Relaxed structures from a DFT study of interstitial H in amorphous In-Ga-Zn oxide (In:Ga:Zn = 3:1:1)

They can include metastable forms and reference structures, such as a clean host or a free molecule. Learned potentials proposed many of the starting structures, and made any amorphous part.

A periodic cell (Ga14HIn42O98Zn14, charge -1), relaxed in r2SCAN:
169
Lattice="12.9995 0 0 0 12.9995 0 0 0 12.9995" pbc="T T T"
Ga 8.095 11.039 0.021
O 2.435 2.439 0.147
O 5.04 5.456 0.071
O 5.408 8.194 0.127
O 12.503 2.341 0.164
In 0.829 4.042 0.37
In 1.727 11.314 0.403
O 8.127 6.62 0.501
In 9.103 4.591 0.574
O 9.767 2.592 0.734
O 8.683 9.409 0.698
O 8.989 12.433 0.66
In 12.751 8.876 0.842
Zn 3.827 1.212 0.902
O 3.604 10.379 1.046
In 5.685 3.813 1.07
O 11.368 10.768 1.108
Ga 5.24 11.273 1.138
Zn 6.942 8.605 1.209
O 2.44 4.855 1.363
O 0.252 6.912 1.436
Zn 4.934 6.715 1.643
O 10.94 7.911 1.577
O 0.998 0.035 1.716
O 3.094 7.727 1.839
O 4.841 12.891 1.821
In 11.447 2.411 1.94
O 7.483 4.229 1.996
O 0.897 10.213 2.028
O 12.492 4.395 2.078
Ga 1.84 6.397 2.133
O 6.545 10.42 2.095
Ga 11.602 6.197 2.248
O 4.534 2.52 2.28
Ga 9.083 0.019 2.361
O 9.929 5.332 2.396
In 10.015 9.672 2.428
O 10.872 0.477 2.614
In 12.361 11.902 2.613
O 6.424 7.484 2.781
In 8.252 6.466 2.912
O 7.772 1.172 2.951
O 4.791 5.193 2.967
In 2.781 9.614 2.966
In 3.118 3.906 3.185
In 5.606 1.006 3.471
O 9.069 11.417 3.461
In 8.043 3.187 3.63
In 1.837 0.503 3.662
O 9.147 8.251 3.709
O 1.525 2.622 3.76
O 1.596 5.606 3.81
O 11.219 2.94 3.933
O 11.659 10.305 3.954
O 2.415 11.456 4.036
O 11.781 6.607 4.075
In 7.15 10.803 4.06
In 0.017 4.051 4.187
Zn 5.895 8.205 4.49
O 1.527 8.731 4.466
O 4.326 9.467 4.455
O 0.085 12.699 4.55
O 3.714 0.865 4.589
O 7.661 5.236 4.606
O 5.888 12.277 4.616
O 6.186 2.806 4.692
In 5.529 5.05 4.927
In 0.551 6.966 5.084
Zn 10.383 11.316 5.074
In 10.609 8.018 5.241
Ga 10.529 1.936 5.283
In 0.665 10.515 5.27
O 8.845 2.624 5.448
O 3.602 4.11 5.393
In 4.027 11.664 5.391
O 6.958 9.425 5.524
O 5.097 6.971 5.822
O 10.29 0.144 5.853
In 3.325 8.417 6.033
In 3.329 2.162 6.192
O 0.056 4.865 6.151
Zn 8.743 5.057 6.247
O 9.872 9.822 6.218
Ga 6.972 2.379 6.339
O 11.907 2.248 6.475
O 9.38 6.926 6.529
O 12.363 8.114 6.495
O 2.473 10.302 6.55
In 12.765 0.312 6.619
O 2.014 6.929 6.551
O 1.867 0.695 6.683
Zn 8.219 8.738 6.76
O 12.439 11.243 6.826
O 7.373 0.707 7.024
O 5.173 2.167 7.24
In 2.694 5.08 7.151
Ga 9.122 0.278 7.307
O 7.327 3.958 7.289
Ga 11.907 3.953 7.295
O 4.521 11.946 7.39
O 10.125 4.365 7.489
O 2.329 3.149 7.952
O 4.619 5.259 7.965
In 10.941 10.406 8.03
In 5.566 7.069 8.088
In 0.129 7.205 8.208
O 7.457 7.682 8.215
O 3.907 8.418 8.259
In 5.621 0.417 8.356
O 9.416 11.835 8.388
Zn 5.561 3.74 8.495
In 3.263 10.565 8.452
In 1.948 1.095 8.739
O 9.595 1.502 8.657
In 9.48 6.844 8.672
O 12.752 0.626 8.765
In 8.74 3.428 8.93
O 1.66 5.897 8.89
O 9.702 8.974 8.855
O 12.453 3.684 9.035
O 11.489 6.514 9.302
O 1.109 8.688 9.317
O 1.968 11.995 9.378
Zn 11.486 1.886 9.467
O 3.989 1.014 9.712
O 6.729 2.778 9.67
Zn 2.648 7.534 9.671
O 6.848 12.601 9.818
In 1.428 4.067 9.874
O 8.755 5.28 9.866
Zn 0.128 12.065 9.912
O 11.847 10.685 9.969
Ga 8.565 9.363 10.212
O 4.372 11.045 10.166
In 8.919 12.861 10.175
O 6.758 9.586 10.253
O 5.659 6.53 10.467
O 1.539 1.995 10.62
O 3.548 4.223 10.563
O 10.422 3.03 10.73
In 11.411 4.923 10.709
Ga 6.073 11.216 10.686
Zn 0.021 9.185 10.769
Zn 3.286 12.427 10.78
O 8.718 7.73 11.026
H 4.017 9.088 11.07
Zn 5.546 8.4 11.163
O 10.737 0.276 11.297
In 3.607 2.336 11.323
O 9.02 10.895 11.298
In 7.486 6.03 11.421
Ga 6.912 2.489 11.466
O 0.357 4.768 11.523
Ga 4.229 5.665 11.453
O 2.892 6.894 11.489
O 8.276 1.311 11.584
In 11.144 11.261 12.03
O 0.206 12.11 12.013
Ga 10.002 1.81 12.095
O 11.559 8.978 12.05
O 7.455 4.084 12.253
O 1.348 9.411 12.402
O 5.368 2.253 12.494
O 10.569 5.66 12.464
O 6.297 11.306 12.547
O 2.892 12.888 12.546
In 0.932 1.022 12.55
In 9.916 7.689 12.728
In 3.277 8.544 12.774

A periodic cell (Ga14HIn42O98Zn14, charge -1), relaxed in HSE06:
169
Lattice="12.9995 0 0 0 12.9995 0 0 0 12.9995" pbc="T T T"
Ga 8.096 11.031 0.024
O 2.458 2.43 0.119
O 4.989 5.43 0.09
O 12.553 2.322 0.205
O 5.389 8.176 0.177
In 0.827 4.028 0.37
In 1.719 11.312 0.421
O 8.128 6.614 0.488
In 9.095 4.605 0.581
O 9.798 2.623 0.702
O 8.674 9.412 0.722
O 8.95 12.439 0.669
In 12.743 8.88 0.848
Zn 3.858 1.218 0.869
In 5.701 3.804 1.037
O 3.588 10.382 1.079
O 11.36 10.782 1.107
Ga 5.229 11.268 1.144
Zn 6.933 8.608 1.24
O 2.408 4.842 1.375
O 0.24 6.922 1.438
Zn 4.931 6.711 1.65
O 10.938 7.918 1.571
O 1.002 0.019 1.732
O 3.064 7.727 1.846
O 4.853 12.898 1.804
In 11.44 2.411 1.932
O 7.482 4.199 1.982
O 0.886 10.207 2.03
O 12.48 4.402 2.073
Ga 1.82 6.39 2.132
O 6.512 10.411 2.116
O 4.556 2.532 2.261
Ga 11.602 6.209 2.262
Ga 9.075 0.009 2.364
O 9.924 5.351 2.392
In 10.028 9.669 2.439
O 10.861 0.478 2.594
In 12.35 11.917 2.607
O 6.443 7.468 2.804
O 7.759 1.158 2.949
In 8.267 6.474 2.936
O 4.774 5.205 2.984
In 2.751 9.599 2.98
In 3.135 3.905 3.174
In 5.591 1.003 3.455
O 9.061 11.406 3.458
In 8.001 3.168 3.62
In 1.836 0.503 3.659
O 1.557 2.624 3.743
O 9.185 8.237 3.721
O 1.583 5.605 3.805
O 11.28 2.892 3.931
O 11.661 10.346 3.935
In 7.145 10.828 4.048
O 2.415 11.453 4.039
O 11.79 6.64 4.075
In 0.045 4.035 4.159
Zn 5.882 8.216 4.5
O 1.493 8.744 4.497
O 4.294 9.448 4.467
O 3.703 0.867 4.582
O 7.65 5.22 4.593
O 5.867 12.277 4.593
O 0.1 12.707 4.559
O 6.177 2.783 4.687
In 5.528 5.068 4.914
In 0.554 6.945 5.103
Zn 10.382 11.302 5.08
Ga 10.531 1.917 5.269
In 10.606 7.977 5.275
In 0.672 10.545 5.26
O 8.851 2.616 5.405
O 3.629 4.107 5.404
In 4.025 11.663 5.374
O 6.974 9.445 5.492
O 10.256 0.135 5.84
O 5.114 6.969 5.839
In 3.302 8.426 6.043
O 0.023 4.832 6.108
In 3.345 2.163 6.188
Zn 8.744 5.037 6.236
O 9.904 9.798 6.232
Ga 6.972 2.357 6.322
O 11.881 2.204 6.495
O 2.06 6.889 6.512
O 9.356 6.91 6.548
O 12.35 8.024 6.523
In 12.791 0.309 6.627
O 2.48 10.317 6.553
O 1.876 0.723 6.697
Zn 8.215 8.763 6.753
O 12.433 11.244 6.815
O 7.377 0.702 7.025
O 5.178 2.151 7.238
In 2.745 5.081 7.17
Ga 9.124 0.278 7.31
O 7.332 3.932 7.264
Ga 11.904 3.928 7.269
O 4.539 11.963 7.359
O 10.124 4.324 7.464
O 2.356 3.159 7.953
O 4.638 5.289 8.016
In 10.943 10.42 8.045
In 5.564 7.102 8.079
In 0.077 7.163 8.246
O 7.439 7.729 8.215
O 3.902 8.439 8.256
In 5.628 0.411 8.357
In 3.3 10.604 8.427
O 9.427 11.844 8.395
Zn 5.593 3.744 8.457
In 1.961 1.104 8.741
O 9.587 1.499 8.661
In 9.451 6.866 8.683
O 12.771 0.625 8.763
In 8.744 3.428 8.905
O 1.64 5.887 8.866
O 9.71 8.985 8.87
O 12.46 3.686 9.012
O 11.442 6.48 9.316
O 1.048 8.638 9.327
Zn 11.489 1.895 9.43
O 1.985 12 9.365
Zn 2.621 7.54 9.649
O 3.997 1.024 9.713
O 6.75 2.795 9.661
O 8.702 5.284 9.813
O 6.858 12.593 9.811
In 1.42 4.068 9.863
Zn 0.145 12.073 9.921
O 11.856 10.696 9.975
O 4.402 11.077 10.126
Ga 8.575 9.364 10.229
In 8.921 12.86 10.179
O 6.772 9.583 10.299
O 5.676 6.547 10.509
O 1.55 1.998 10.611
O 3.514 4.252 10.583
O 10.434 3.033 10.715
In 11.415 4.911 10.719
Ga 6.086 11.215 10.694
Zn 0.014 9.19 10.791
Zn 3.294 12.432 10.774
O 8.738 7.727 11.027
Zn 5.551 8.403 11.217
H 4.044 9.193 11.165
O 10.718 0.268 11.31
In 3.611 2.364 11.298
O 9.027 10.896 11.308
Ga 6.921 2.505 11.449
In 7.511 6.028 11.406
O 0.351 4.741 11.522
Ga 4.232 5.685 11.458
O 2.927 6.944 11.467
O 8.274 1.321 11.568
In 11.152 11.265 12.033
O 0.209 12.121 12.022
Ga 9.993 1.818 12.074
O 11.548 8.987 12.069
O 7.453 4.095 12.249
O 10.534 5.659 12.436
O 1.341 9.417 12.421
In 0.962 1.017 12.547
O 5.37 2.264 12.461
O 2.885 12.86 12.546
O 6.294 11.291 12.556
In 9.912 7.686 12.738
In 3.271 8.559 12.795

A periodic cell (Ga14HIn42O98Zn14, charge +1), relaxed in r2SCAN:
169
Lattice="12.9995 0 0 0 12.9995 0 0 0 12.9995" pbc="T T T"
Ga 8.053 11.03 0.022
O 2.374 2.418 0.143
H 5.348 6.519 0.098
O 12.45 2.308 0.192
In 0.778 3.993 0.363
In 1.71 11.276 0.365
In 8.961 4.639 0.582
O 9.027 12.386 0.638
O 9.731 2.658 0.722
O 8.132 6.736 0.789
In 12.714 8.835 0.814
O 8.621 9.444 0.773
Zn 3.79 1.237 0.877
O 3.591 10.346 0.981
O 11.354 10.725 1.137
Ga 5.202 11.273 1.119
In 5.457 4.025 1.169
O 2.448 4.798 1.313
O 0.19 6.821 1.315
Zn 6.897 8.484 1.28
O 10.908 7.897 1.599
O 4.891 12.942 1.715
O 0.986 12.98 1.713
O 2.983 7.721 1.757
O 7.365 4.149 1.916
In 11.366 2.417 1.984
Ga 1.78 6.332 2.029
O 0.865 10.185 2.003
O 12.509 4.328 2.134
O 6.412 10.356 2.138
Ga 9.092 0.003 2.34
O 4.416 2.566 2.277
O 9.973 5.272 2.322
Ga 11.612 6.168 2.27
In 9.965 9.677 2.463
O 10.893 0.433 2.602
In 12.371 11.832 2.65
O 7.7 1.107 2.803
Zn 4.574 7.12 2.762
In 8.338 6.472 2.946
O 6.474 7.48 2.943
O 4.728 5.205 3.017
In 2.718 9.646 2.965
In 3.014 3.902 3.25
In 5.548 1.035 3.403
In 8.066 3.079 3.505
O 9.003 11.439 3.5
In 1.899 0.409 3.594
O 1.596 5.584 3.736
O 1.487 2.544 3.815
O 9.089 8.29 3.792
O 2.894 11.512 3.852
O 10.992 2.999 3.983
O 11.798 6.689 4.037
O 11.537 10.26 4.035
In 7.016 10.956 4.019
O 4.24 8.653 4.112
In 12.931 3.89 4.247
O 7.777 5.092 4.507
O 1.473 8.749 4.452
O 3.683 0.984 4.595
O 6.151 2.789 4.622
O 0.28 12.4 4.581
Zn 6.156 8.152 4.72
O 5.828 12.425 4.719
In 5.64 4.917 4.929
In 0.582 6.903 5.028
Zn 10.295 11.394 5.094
In 10.627 8.083 5.207
O 8.668 2.241 5.293
O 3.612 4.166 5.439
In 0.459 10.253 5.463
Ga 10.483 2.147 5.564
O 6.765 9.692 5.608
In 3.918 11.992 5.607
O 5.366 6.794 5.901
O 10.4 0.176 6.027
In 3.353 8.417 5.971
O 0.083 4.91 6.113
Zn 8.877 4.886 6.112
In 3.258 2.229 6.207
Ga 6.964 2.241 6.232
O 12.308 2.231 6.179
O 9.845 9.857 6.307
O 9.761 6.581 6.358
O 12.45 8.274 6.398
O 2.027 6.945 6.541
O 2.545 10.33 6.475
In 12.854 0.248 6.57
O 2.009 0.575 6.731
Zn 8.108 9.184 6.825
O 10.237 3.643 6.972
O 12.463 11.229 6.988
O 7.353 0.667 7.146
O 5.155 2.162 7.204
Ga 12.099 3.816 7.226
O 7.378 3.866 7.168
In 2.764 5.116 7.209
Ga 9.092 0.157 7.353
O 4.537 11.938 7.588
O 2.264 3.168 7.947
In 5.712 7.073 8.047
O 7.631 7.759 8.001
In 0.19 7.27 8.11
O 4.011 8.427 8.102
In 10.921 10.473 8.135
O 4.616 5.307 8.178
Zn 5.65 3.752 8.364
In 9.647 6.96 8.351
In 5.618 0.504 8.454
In 3.224 10.509 8.484
O 9.218 11.694 8.467
O 12.77 0.633 8.737
O 9.598 1.339 8.724
In 1.955 1.097 8.774
In 8.762 3.241 8.76
O 1.66 5.933 8.896
O 12.405 3.654 9.008
O 9.872 8.924 9.028
O 11.568 6.484 9.114
O 1.134 8.78 9.24
O 9.058 5.213 9.352
Zn 2.689 7.609 9.432
O 1.984 11.99 9.389
Zn 11.469 1.774 9.567
O 6.755 2.776 9.625
O 3.971 0.994 9.807
In 1.349 4.109 9.893
Zn 0.143 12.07 9.912
O 6.731 9.605 10
O 11.843 10.72 10.038
O 6.677 12.56 9.96
Ga 8.561 9.432 10.152
O 6.004 6.439 10.283
In 8.776 12.838 10.253
O 4.148 10.637 10.469
O 1.497 2.045 10.62
O 3.416 4.32 10.649
In 11.328 4.929 10.567
O 10.37 3.017 10.687
Ga 5.907 11.084 10.684
Zn 0.025 9.199 10.758
Zn 3.308 12.346 10.795
In 7.961 5.839 10.982
Ga 4.427 5.744 11.095
O 3.446 7.295 11.128
O 8.347 7.9 11.206
Zn 6.224 8.202 11.241
O 10.669 0.297 11.293
In 3.551 2.395 11.337
O 8.987 10.881 11.313
Ga 6.867 2.564 11.467
O 0.216 4.799 11.536
O 8.191 1.337 11.625
O 10.031 5.754 12.029
O 11.52 8.939 12.039
O 0.177 12.092 12.021
Ga 9.935 1.841 12.098
O 7.528 4.18 12.073
In 11.105 11.298 12.078
O 1.387 9.333 12.367
O 5.314 2.502 12.497
O 6.263 11.192 12.533
O 2.861 12.877 12.54
In 0.891 0.996 12.576
In 9.78 7.78 12.797
In 3.365 8.559 12.767
O 5.02 5.603 12.876
O 5.458 8.205 12.963

A periodic cell (Ga14HIn42O98Zn14, charge +1), relaxed in HSE06:
169
Lattice="12.9995 0 0 0 12.9995 0 0 0 12.9995" pbc="T T T"
Ga 8.056 11.024 0.033
O 2.402 2.414 0.109
H 5.33 6.509 0.106
O 12.505 2.285 0.235
In 0.781 3.978 0.359
In 1.705 11.263 0.378
In 8.962 4.653 0.59
O 9.77 2.689 0.697
O 8.997 12.392 0.651
Zn 3.819 1.241 0.847
O 8.139 6.737 0.817
In 12.709 8.838 0.82
O 8.622 9.444 0.791
O 3.585 10.333 0.992
O 11.353 10.738 1.139
Ga 5.193 11.267 1.115
In 5.455 4.02 1.159
O 2.424 4.784 1.325
O 0.185 6.836 1.326
Zn 6.885 8.482 1.29
O 10.911 7.905 1.595
O 4.897 12.941 1.703
O 0.995 12.958 1.731
O 2.973 7.709 1.777
O 7.359 4.112 1.886
In 11.37 2.414 1.978
Ga 1.764 6.321 2.033
O 0.861 10.174 2.007
O 12.503 4.341 2.12
O 6.397 10.355 2.139
O 4.426 2.567 2.269
O 9.966 5.288 2.327
Ga 11.609 6.175 2.276
Ga 9.089 12.996 2.347
In 9.978 9.676 2.466
O 10.888 0.434 2.59
In 12.365 11.844 2.648
O 7.696 1.099 2.815
Zn 4.568 7.112 2.788
O 4.723 5.193 3.019
In 8.341 6.491 2.958
O 6.471 7.485 2.961
In 2.701 9.639 2.981
In 3.021 3.894 3.247
In 5.54 1.027 3.389
In 8.023 3.073 3.491
O 8.998 11.429 3.498
In 1.895 0.401 3.603
O 1.588 5.58 3.738
O 1.498 2.541 3.787
O 9.124 8.284 3.792
O 2.9 11.505 3.846
O 11.058 2.967 3.978
O 11.807 6.715 4.035
O 11.544 10.293 4.028
In 7.019 10.953 4.002
O 4.202 8.633 4.146
In 12.956 3.891 4.215
O 7.767 5.083 4.479
O 1.453 8.765 4.486
O 3.675 0.976 4.598
O 6.144 2.777 4.622
O 0.29 12.4 4.591
Zn 6.124 8.148 4.744
O 5.827 12.414 4.683
In 5.64 4.908 4.917
In 0.578 6.892 5.038
Zn 10.284 11.385 5.104
In 10.623 8.057 5.23
O 8.68 2.282 5.266
O 3.619 4.15 5.439
Ga 10.492 2.133 5.546
In 0.425 10.267 5.453
O 6.785 9.694 5.58
In 3.938 11.991 5.574
O 5.398 6.755 5.904
O 10.365 0.179 6.016
In 3.29 8.443 5.987
O 0.054 4.887 6.076
Zn 8.878 4.87 6.085
In 3.279 2.224 6.216
Ga 6.98 2.242 6.22
O 12.289 2.192 6.211
O 9.857 9.841 6.319
O 9.729 6.581 6.371
O 12.443 8.232 6.411
O 2.038 6.914 6.521
O 2.548 10.358 6.484
In 12.876 0.24 6.586
O 2.007 0.605 6.746
Zn 8.102 9.191 6.826
O 10.237 3.637 6.963
O 12.433 11.23 6.976
O 7.363 0.678 7.137
O 5.167 2.16 7.206
Ga 12.095 3.798 7.207
O 7.385 3.857 7.155
In 2.79 5.113 7.214
Ga 9.098 0.172 7.366
O 4.567 11.967 7.542
O 2.287 3.176 7.944
In 5.698 7.08 8.031
O 7.607 7.766 8
In 0.155 7.235 8.126
O 3.999 8.44 8.091
O 4.626 5.315 8.181
In 10.912 10.475 8.152
Zn 5.665 3.757 8.347
In 5.631 0.508 8.445
In 9.619 6.958 8.356
In 3.285 10.56 8.457
O 9.24 11.717 8.479
O 12.782 0.624 8.746
O 9.592 1.358 8.733
In 8.761 3.254 8.742
In 1.958 1.106 8.777
O 1.649 5.924 8.876
O 12.413 3.665 8.989
O 9.851 8.923 9.024
O 11.531 6.468 9.124
O 9.023 5.217 9.344
O 1.069 8.723 9.259
Zn 2.664 7.623 9.436
O 2.001 11.995 9.371
Zn 11.481 1.794 9.542
O 6.776 2.815 9.629
O 3.982 1.007 9.801
In 1.345 4.111 9.883
Zn 0.161 12.061 9.915
O 6.7 12.57 9.943
O 6.751 9.612 10.03
O 11.844 10.722 10.044
Ga 8.572 9.424 10.186
O 5.998 6.44 10.297
In 8.789 12.843 10.264
O 4.186 10.688 10.418
O 1.511 2.052 10.608
O 3.404 4.342 10.649
In 11.331 4.931 10.582
O 10.398 3.024 10.687
Ga 5.937 11.102 10.686
Zn 0.001 9.18 10.776
Zn 3.309 12.363 10.79
In 7.957 5.841 10.978
Ga 4.417 5.762 11.101
O 3.445 7.317 11.131
O 8.349 7.89 11.227
Zn 6.21 8.2 11.245
O 10.655 0.291 11.313
In 3.559 2.422 11.308
O 8.996 10.883 11.327
Ga 6.879 2.588 11.463
O 0.215 4.776 11.533
O 8.196 1.356 11.613
O 10.025 5.758 12.03
O 0.185 12.096 12.03
Ga 9.933 1.853 12.083
O 7.537 4.199 12.078
O 11.507 8.944 12.061
In 11.117 11.304 12.081
O 1.388 9.326 12.39
O 5.315 2.518 12.474
O 6.268 11.191 12.536
O 2.853 12.849 12.546
In 0.923 0.985 12.581
In 9.772 7.774 12.816
In 3.351 8.537 12.8
O 5 5.599 12.884
O 5.442 8.197 12.97

A periodic cell (Ga14HIn42O98Zn14, charge +1), relaxed in r2SCAN:
169
Lattice="12.9995 0 0 0 12.9995 0 0 0 12.9995" pbc="T T T"
O 12.487 2.325 0.174
O 2.408 2.422 0.164
O 5.022 5.705 0.19
In 0.821 4.016 0.368
In 1.708 11.313 0.425
In 9.023 4.617 0.644
O 8.984 12.443 0.644
O 9.753 2.63 0.721
O 8.697 9.481 0.72
O 8.119 6.76 0.766
In 12.73 8.864 0.829
Zn 3.796 1.188 0.914
O 3.626 10.331 1.026
In 5.577 3.897 1.095
O 11.386 10.76 1.11
Ga 5.26 11.251 1.141
Zn 7.024 8.544 1.286
O 2.453 4.831 1.365
O 0.245 6.892 1.395
O 10.934 7.896 1.575
O 0.99 0 1.747
O 3.092 7.706 1.822
O 4.845 12.863 1.804
In 11.416 2.4 1.94
O 7.416 4.175 1.978
Zn 4.769 6.654 2.025
O 0.906 10.172 2.028
O 12.495 4.388 2.08
Ga 1.806 6.361 2.121
O 6.483 10.325 2.127
O 4.487 2.492 2.272
Ga 11.607 6.194 2.27
Ga 9.062 0 2.359
O 9.949 5.307 2.401
In 10.008 9.691 2.425
O 10.849 0.459 2.631
In 12.346 11.881 2.645
O 6.339 7.469 2.817
O 7.722 1.117 2.944
In 8.266 6.488 2.954
In 2.767 9.614 3.003
O 4.776 5.059 3.059
In 3.064 3.838 3.225
In 5.557 0.97 3.477
O 9.037 11.409 3.468
In 8.003 3.124 3.596
In 1.819 0.455 3.7
O 9.113 8.294 3.71
O 1.482 2.572 3.79
O 1.604 5.578 3.801
O 11.179 2.926 3.935
O 11.609 10.234 3.983
O 11.802 6.624 4.071
In 7.109 10.809 4.063
O 2.417 11.423 4.093
In 12.987 4.009 4.189
Zn 5.885 8.197 4.53
O 1.534 8.691 4.482
O 4.307 9.425 4.477
O 3.688 0.845 4.624
O 7.656 5.182 4.558
O 0.068 12.626 4.579
O 6.159 2.756 4.699
O 5.834 12.257 4.663
In 5.546 4.946 5.009
In 0.571 6.916 5.096
Zn 10.34 11.3 5.08
In 10.679 8.115 5.158
Ga 10.521 1.891 5.286
In 0.654 10.447 5.339
O 8.813 2.535 5.415
O 3.58 4.079 5.446
O 6.917 9.441 5.539
In 3.997 11.639 5.499
O 5.128 6.9 5.827
O 10.284 0.099 5.887
In 3.33 8.393 6.049
O 0.104 4.834 6.14
Zn 8.8 4.992 6.119
In 3.307 2.137 6.232
Ga 6.98 2.301 6.317
O 9.411 6.911 6.329
O 9.861 9.813 6.266
O 11.939 2.203 6.438
O 12.407 8.158 6.467
In 12.777 0.277 6.648
O 2.013 6.911 6.6
O 2.463 10.261 6.606
O 1.882 0.656 6.735
Zn 8.219 8.7 6.663
O 12.448 11.217 6.881
O 7.358 0.653 7.064
O 7.327 3.928 7.213
In 2.701 5.047 7.198
Ga 9.104 0.186 7.325
O 5.17 2.134 7.262
Ga 11.957 3.902 7.267
O 10.163 4.306 7.335
O 4.501 11.841 7.536
O 2.341 3.133 8.031
O 4.621 5.257 8.034
In 5.66 7.029 8.002
In 10.938 10.397 8.064
In 0.223 7.266 8.175
O 7.567 7.629 8.17
O 4.002 8.386 8.212
In 5.596 0.391 8.369
Zn 5.619 3.737 8.45
In 9.669 6.822 8.386
O 9.329 11.75 8.445
O 9.594 1.428 8.649
In 3.187 10.456 8.558
O 12.763 0.61 8.794
In 1.951 1.08 8.791
In 8.785 3.365 8.794
O 1.686 5.9 8.94
O 12.424 3.657 9.031
O 9.861 8.864 8.97
O 11.591 6.491 9.188
O 1.211 8.749 9.308
O 1.991 11.983 9.427
Zn 11.472 1.828 9.517
Zn 2.734 7.509 9.522
O 9.019 5.267 9.607
O 6.806 2.863 9.668
O 3.99 0.953 9.8
In 1.364 4.085 9.923
O 6.758 9.683 9.942
Zn 0.142 12.055 9.936
O 6.698 12.589 9.925
O 11.863 10.677 9.989
Ga 8.579 9.414 10.1
In 8.82 12.855 10.2
O 5.901 6.37 10.444
O 4.174 10.623 10.525
O 1.525 2.025 10.647
In 11.328 4.925 10.62
O 10.384 3.01 10.71
Ga 5.93 11.129 10.684
O 3.448 4.33 10.759
Zn 0.034 9.188 10.752
Zn 3.32 12.339 10.82
Zn 6.184 8.22 10.994
In 7.864 5.869 11.177
O 8.325 7.932 11.221
O 10.686 0.275 11.285
In 3.581 2.366 11.336
O 3.382 7.254 11.291
O 9.008 10.888 11.268
Ga 4.397 5.719 11.434
Ga 6.907 2.544 11.468
O 8.223 1.316 11.606
O 0.24 4.812 11.555
O 11.54 8.951 12.039
In 11.134 11.274 12.028
O 0.194 12.101 12.03
Ga 9.961 1.812 12.095
O 10.088 5.741 12.146
O 7.453 4.154 12.233
O 1.369 9.394 12.383
O 5.349 2.393 12.488
O 6.287 11.185 12.534
In 0.919 1.008 12.568
O 2.884 12.867 12.573
In 9.809 7.787 12.77
In 3.284 8.61 12.802
O 5.534 8.267 12.867
H 5.519 7.271 12.974
Ga 8.099 11.059 12.971
